Relaxed surfaces of LiTa3N4 (Pmma)

Miller indices refer to the conventional cell with roughly a = 10.4 Å, b = 3.0 Å, c = 5.2 Å. A slab's termination, or an adsorbate's site, needn't be the most stable one. Unless it was free, the lattice is the bulk crystal's, which may come from another functional.

A (201) slab (12 Li, 48 N and 36 Ta atoms), relaxed in r2SCAN:
96
Lattice="6.0332 0 0 0 14.5954 0 0 0 25.8464" pbc="T T F"
Li 0 10.35 7.276
Li 0 3.574 7.545
N 1.463 9.087 7.613
N 4.57 9.087 7.613
N 0 5.77 7.909
N 3.017 5.876 7.936
Ta 3.017 7.927 8.097
Ta 0 7.807 8.16
Ta 1.48 1.185 8.854
Ta 4.553 1.185 8.854
N 1.493 3.309 8.941
N 4.54 3.309 8.941
N 3.017 14.206 8.865
N 0 14.203 8.965
Ta 1.536 5.358 9.198
Ta 4.498 5.358 9.198
N 0 11.287 9.358
N 3.017 11.274 9.427
Ta 1.531 12.808 9.415
Ta 4.502 12.808 9.415
N 1.506 7.494 9.617
N 4.527 7.494 9.617
Ta 1.513 9.647 9.798
Ta 4.52 9.647 9.798
Ta 0 3.023 10.525
Ta 3.017 3.028 10.496
N 0 5.171 10.781
N 3.017 5.176 10.787
N 1.507 1.467 10.853
N 4.526 1.467 10.853
Li 0 0.01 11.147
Li 3.017 0.027 11.147
Li 0 7.221 11.078
Li 3.017 7.231 11.068
N 1.509 13.06 11.33
N 4.525 13.06 11.33
N 0 9.348 11.402
N 3.017 9.346 11.404
Ta 0 11.495 11.646
Ta 3.017 11.495 11.659
Ta 1.508 4.869 12.363
Ta 4.525 4.869 12.363
N 0 3.29 12.691
N 3.017 3.286 12.677
N 1.513 7.003 12.672
N 4.52 7.003 12.672
Ta 1.508 1.78 12.923
Ta 4.525 1.78 12.923
Ta 1.508 9.078 12.923
Ta 4.525 9.078 12.923
N 0 0.273 13.17
N 3.017 0.27 13.156
N 1.503 11.152 13.175
N 4.53 11.152 13.175
Ta 1.509 13.286 13.483
Ta 4.525 13.286 13.483
Ta 0 6.66 14.187
Ta 3.017 6.66 14.201
N 0 8.809 14.443
N 3.017 8.807 14.444
N 1.508 5.096 14.516
N 4.525 5.096 14.516
Li 0 3.532 14.7
Li 3.017 3.549 14.7
Li 0 10.924 14.779
Li 3.017 10.934 14.769
N 1.51 2.093 14.994
N 4.524 2.093 14.994
N 0 12.979 15.059
N 3.017 12.984 15.065
Ta 3.017 0.537 15.321
Ta 0 0.531 15.35
Ta 1.504 8.508 16.049
Ta 4.529 8.508 16.049
N 1.511 10.661 16.23
N 4.523 10.661 16.23
Ta 1.486 5.347 16.431
Ta 4.547 5.347 16.431
N 0 6.881 16.419
N 3.017 6.868 16.488
Ta 1.481 12.797 16.648
Ta 4.552 12.797 16.648
N 1.524 0.251 16.905
N 4.509 0.251 16.905
N 3.017 3.952 16.881
Ta 1.536 2.375 16.992
Ta 4.497 2.375 16.992
N 0 3.949 16.981
Ta 0 10.228 17.749
Ta 3.017 10.349 17.687
N 0 12.279 17.91
N 3.017 12.385 17.938
N 1.553 9.068 18.234
N 4.48 9.068 18.234
Li 3.017 14.581 18.301
Li 3.017 7.805 18.57

A (201) slab (6 Li, 24 N and 18 Ta atoms), relaxed in r2SCAN with the first 20 atoms held:
48
Lattice="3.0166 0 0 0 14.5954 0 0 0 25.6004" pbc="T T F"
N 0 5.202 10.768
N 1.508 1.505 10.853
Li 0 7.262 11.099
Li 0 14.56 11.099
N 1.508 13.019 11.345
N 0 9.322 11.43
Ta 0 11.503 11.693
Ta 1.508 4.873 12.365
N 1.508 7.008 12.638
N 0 3.274 12.686
Ta 1.508 1.78 12.923
Ta 1.508 9.078 12.923
N 0 0.285 13.161
N 1.508 11.147 13.209
Ta 1.508 13.282 13.482
Ta 0 6.653 14.153
N 0 8.833 14.417
N 1.508 5.136 14.502
Li 0 3.595 14.748
Li 0 10.893 14.748
Li 0 10.437 7.407
Li 0 3.564 7.577
N 1.508 9.157 7.619
N 0 5.807 7.899
Ta 0 7.848 8.136
Ta 1.508 1.173 8.84
N 1.508 3.327 8.91
N 0 14.198 8.941
Ta 1.508 5.382 9.233
N 0 11.257 9.428
Ta 1.508 12.801 9.403
N 1.508 7.501 9.596
Ta 1.508 9.64 9.843
Ta 0 3.042 10.497
N 1.508 2.128 14.977
N 0 13.013 15.076
Ta 0 0.554 15.323
Ta 1.508 8.517 16.051
N 1.508 10.678 16.216
Ta 1.508 5.39 16.428
N 0 6.882 16.4
Ta 1.508 12.786 16.712
N 1.508 0.283 16.853
N 0 3.972 16.915
Ta 1.508 2.361 16.965
Ta 0 10.247 17.726
N 0 12.314 17.925
N 1.508 9.058 18.163

A (011) slab (8 Li, 32 N and 24 Ta atoms), relaxed in r2SCAN:
64
Lattice="5.9664 0 0 0 10.3457 0 0 0 26.1588" pbc="T T F"
Ta 1.453 2.586 7.637
Ta 4.444 2.586 7.723
N 0.005 1.257 8.299
N 2.926 1.255 8.321
N 0.005 3.916 8.299
N 2.926 3.918 8.321
Li 4.411 5.212 9.152
Li 4.411 10.306 9.152
Ta 1.505 0.039 9.356
Ta 1.505 5.134 9.356
N 2.865 6.425 9.956
N 5.917 6.386 10.017
N 2.865 9.094 9.956
N 5.917 9.133 10.017
Ta 3 2.586 10.149
Ta 5.91 2.586 10.105
Ta 1.411 7.759 10.82
Ta 4.368 7.759 10.758
N 1.466 1.243 10.955
N 4.453 1.276 10.991
N 1.466 3.93 10.955
N 4.453 3.897 10.991
Li 2.901 5.175 11.822
Ta 5.843 5.179 11.82
Li 2.901 10.344 11.822
Ta 5.843 10.34 11.82
N 1.365 6.449 12.572
N 4.336 6.436 12.561
N 1.365 9.07 12.572
N 4.336 9.082 12.561
Ta 4.422 2.586 12.726
Ta 1.483 2.586 12.77
Ta 2.824 7.759 13.389
Ta 5.851 7.759 13.433
N 2.942 1.276 13.587
N 5.938 1.263 13.597
N 2.942 3.897 13.587
N 5.938 3.909 13.597
Li 1.406 0.002 14.337
Ta 4.43 0.006 14.339
Li 1.406 5.171 14.337
Ta 4.43 5.167 14.339
N 2.84 6.416 15.204
N 5.82 6.449 15.167
N 2.84 9.103 15.204
N 5.82 9.07 15.167
Ta 2.896 2.586 15.339
Ta 5.905 2.586 15.401
Ta 1.306 7.759 16.01
N 4.356 1.213 16.142
N 4.356 3.96 16.142
Ta 4.363 7.759 16.054
N 1.442 1.252 16.203
N 1.442 3.921 16.203
Ta 2.802 5.212 16.803
Ta 2.802 10.307 16.803
Li 5.863 0.039 17.006
Li 5.863 5.133 17.006
N 1.381 6.428 17.837
N 1.381 9.091 17.837
N 4.302 6.429 17.86
N 4.302 9.089 17.86
Ta 5.83 7.759 18.436
Ta 2.854 7.759 18.521

A (101) slab (6 Li, 24 N and 18 Ta atoms), relaxed in r2SCAN with the first 18 atoms held:
48
Lattice="3.0166 0 0 0 11.5556 0 0 0 28.2081" pbc="T T F"
N 0 2.736 11.541
Ta 1.508 7.253 12.059
N 0 8.871 12.259
Li 0 4.586 12.505
Ta 1.508 10.364 12.505
N 0 0.302 12.752
Ta 1.508 1.92 12.952
N 0 6.437 13.47
N 1.508 3.86 13.886
Ta 0 8.422 14.409
N 1.508 9.971 14.557
Ta 1.508 5.733 14.81
Li 0 11.511 14.81
N 1.508 1.494 15.063
Ta 0 3.043 15.211
N 1.508 7.606 15.734
N 0 5.029 16.149
Ta 1.508 9.546 16.667
N 0 6.606 7.543
Ta 1.508 5.069 7.567
Li 0 2.075 7.913
Ta 1.508 8.065 8.047
N 0 9.539 8.02
Ta 1.508 11.098 8.436
N 0 4.131 8.759
N 1.508 1.528 9.167
Ta 0 6.129 9.796
N 1.508 7.712 9.951
Ta 1.508 3.362 10.154
Li 0 9.26 10.247
N 1.508 10.736 10.432
Ta 0 0.762 10.596
N 1.508 5.311 11.068
N 0 11.155 16.902
Ta 1.508 1.073 17.2
Li 0 6.919 17.167
N 0 2.588 17.36
Ta 1.508 4.195 17.527
N 0 8.789 18.114
N 1.508 6.129 18.45
N 1.508 0.696 19.135
Ta 0 10.694 19.132
Li 0 2.254 19.649
Ta 1.508 7.975 19.602
Ta 0 5.26 19.711
N 1.508 3.923 19.777
N 1.508 9.846 20.222
N 0 7.116 20.587

A (001) slab (4 Li, 16 N and 12 Ta atoms), relaxed in r2SCAN:
32
Lattice="3.0166 0 0 0 10.3457 0 0 0 25.1953" pbc="T T F"
Li 0 5.386 7.515
Ta 1.508 2.564 8.45
N 1.508 6.362 8.377
N 1.508 9.023 8.432
N 0 1.251 9.1
N 0 3.935 9.107
Ta 0 7.736 9.085
Ta 1.508 10.294 9.876
Ta 1.508 5.171 10.045
N 0 9.084 10.825
Ta 0 2.593 10.926
N 0 6.398 10.883
N 1.508 1.3 11.699
N 1.508 3.902 11.753
Ta 1.508 7.752 11.755
Li 0 0.014 12.532
Li 0 5.187 12.664
Ta 1.508 2.579 13.44
N 1.508 9.075 13.442
N 1.508 6.473 13.496
N 0 1.225 14.312
Ta 0 7.766 14.269
N 0 3.911 14.37
Ta 1.508 10.344 15.15
Ta 1.508 5.121 15.319
Ta 0 2.563 16.11
N 0 6.424 16.095
N 0 9.108 16.088
Ta 1.508 7.736 16.746
N 1.508 1.189 16.819
N 1.508 3.85 16.763
Li 0 0.213 17.68

A (211) slab (10 Li, 40 N and 30 Ta atoms), relaxed in r2SCAN:
80
Lattice="5.9664 0 0 -2.916 11.5814 0 0 0 26.8383" pbc="T T F"
N 1.482 1.943 7.489
N 1.391 5.335 7.918
Ta 2.916 0.728 8.521
Ta 0.039 0.763 8.469
N 1.572 10.787 8.492
N -1.49 10.778 8.601
Ta 1.452 3.565 8.682
Li -0.011 9.27 8.665
N -1.585 7.718 8.784
Ta 3.022 9.232 8.894
Li 4.374 3.453 8.993
N 1.497 7.846 8.968
Ta 2.896 6.199 9.124
Ta -0.05 6.266 9.159
N 4.447 1.551 9.734
N 1.47 1.511 9.916
N -0.052 4.141 10.038
N 2.864 4.203 10.034
Ta 1.495 11.156 10.708
Ta -1.43 11.133 10.791
N 2.983 9.547 10.857
N 0.016 9.569 10.922
Ta -0.047 2.259 11.082
Li 2.897 2.287 11.124
Ta 1.379 8.053 11.095
N 2.886 6.556 11.213
Li -1.564 8.043 11.153
N -0.117 6.578 11.291
Ta 1.405 4.973 11.447
Ta 4.344 4.993 11.407
N 2.95 0.341 12.121
N -0.072 0.382 12.121
N 1.36 3.036 12.411
N 4.362 2.994 12.39
Ta -0.02 9.977 13.065
Ta 3.002 9.965 13.091
N 1.473 8.383 13.239
N -1.502 8.407 13.254
Li 1.391 1.112 13.419
Ta 4.374 1.112 13.419
Ta -0.067 6.902 13.419
Li 2.916 6.902 13.419
N 1.367 5.397 13.584
N 4.359 5.422 13.599
Ta 2.83 3.839 13.747
Ta -0.115 3.828 13.773
N -1.494 10.769 14.427
N 1.47 10.81 14.448
N 2.853 1.841 14.717
N -0.168 1.882 14.717
Ta -1.539 8.831 15.391
Ta 1.488 8.812 15.431
N -0.018 7.227 15.547
N 2.946 7.248 15.626
Li 1.43 5.762 15.685
Ta 4.454 5.751 15.744
Li 2.935 11.518 15.714
Ta -0.088 11.546 15.757
N -0.15 4.235 15.916
Ta 1.296 2.672 16.047
N 2.849 4.258 15.981
Ta 4.337 2.649 16.13
N 2.968 9.602 16.804
N -0.083 9.663 16.8
N 1.312 0.712 16.922
N 4.301 0.672 17.105
Ta -0.084 7.539 17.68
Ta 2.936 7.605 17.714
Li 1.458 10.352 17.845
Ta 2.81 4.573 17.944
N 4.335 5.959 17.871
N 1.451 6.087 18.054
N 1.356 3.027 18.237
Li -0.123 4.535 18.173
Ta -1.586 10.24 18.156
Ta -0.134 1.495 18.317
N 4.26 3.018 18.346
Ta 2.743 1.46 18.37
N -1.525 8.47 18.921
N 1.3 0.28 19.349

A (111) slab (10 Li, 40 N and 30 Ta atoms), relaxed in r2SCAN with the first 32 atoms held:
80
Lattice="5.9664 0 0 1.5252 10.668 0 0 0 28.4238" pbc="T T F"
Ta 4.358 6.475 12.034
Ta 1.419 6.469 12.059
Li 2.916 3.747 12.278
Ta 5.899 3.747 12.278
Ta 1.474 1.018 12.523
Ta 4.413 1.024 12.498
N 1.46 10.161 13.012
N 4.466 10.195 13.034
N 4.372 4.728 13.405
N 1.367 4.769 13.402
Li 2.916 8.763 13.54
Ta 5.899 8.763 13.54
N 2.94 2.09 13.679
N 5.901 2.13 13.675
N 1.367 7.331 14.046
N 4.372 7.365 14.069
Ta 2.833 5.84 14.558
Ta 5.86 5.834 14.583
Li 1.391 3.112 14.802
Ta 4.374 3.112 14.802
Ta 2.888 0.389 15.022
Ta 5.915 0.383 15.047
N 5.901 9.526 15.536
N 2.94 9.56 15.558
N 2.847 4.093 15.929
N 5.808 4.134 15.926
Li 1.391 8.128 16.064
Ta 4.374 8.128 16.064
N 1.415 1.455 16.203
N 4.376 1.495 16.199
N 2.847 6.73 16.593
N 5.808 6.696 16.57
Ta 1.466 2.215 7.588
Ta 4.445 2.198 7.68
N 2.95 0.765 7.947
N 5.982 0.771 7.923
Li 5.936 9.989 8.419
N 5.966 3.355 8.547
N 1.419 6.116 8.536
N 2.936 3.36 8.571
Ta 3.035 10.028 8.641
N 4.4 8.539 8.87
N 1.506 8.718 8.995
Ta 1.481 4.499 9.552
Ta 2.908 7.163 9.551
Ta 5.942 7.26 9.577
Li 4.411 4.367 9.778
Ta 2.983 1.654 10.041
Ta 5.917 1.651 9.994
N 1.452 0.117 10.483
N 4.448 0.16 10.527
N 2.891 5.441 10.825
N 5.914 5.365 10.871
Ta 1.379 9.357 11.025
N 1.429 2.756 11.144
Li 4.4 9.397 11.112
N 4.458 2.721 11.159
N 2.899 7.973 11.505
N 5.841 7.994 11.572
Ta 1.288 5.223 17.036
Ta 4.33 5.208 17.118
Li 5.843 2.492 17.221
Ta 2.854 2.447 17.312
Ta 2.878 10.399 17.596
Ta 5.885 10.437 17.639
N 4.322 8.866 18.017
N 1.438 8.926 18.136
N 1.282 3.528 18.304
N 4.292 3.51 18.509
Ta 2.761 7.457 18.464
Li 5.82 7.529 18.617
N 2.868 0.799 18.802
N 5.886 0.869 18.76
N 1.331 6.098 19.093
N 4.255 6.103 19.212
Ta 5.795 4.629 19.516
Li 4.385 1.771 19.633
Ta 1.335 1.945 19.553
Ta 2.723 4.577 19.563
N 1.276 3.651 20.751
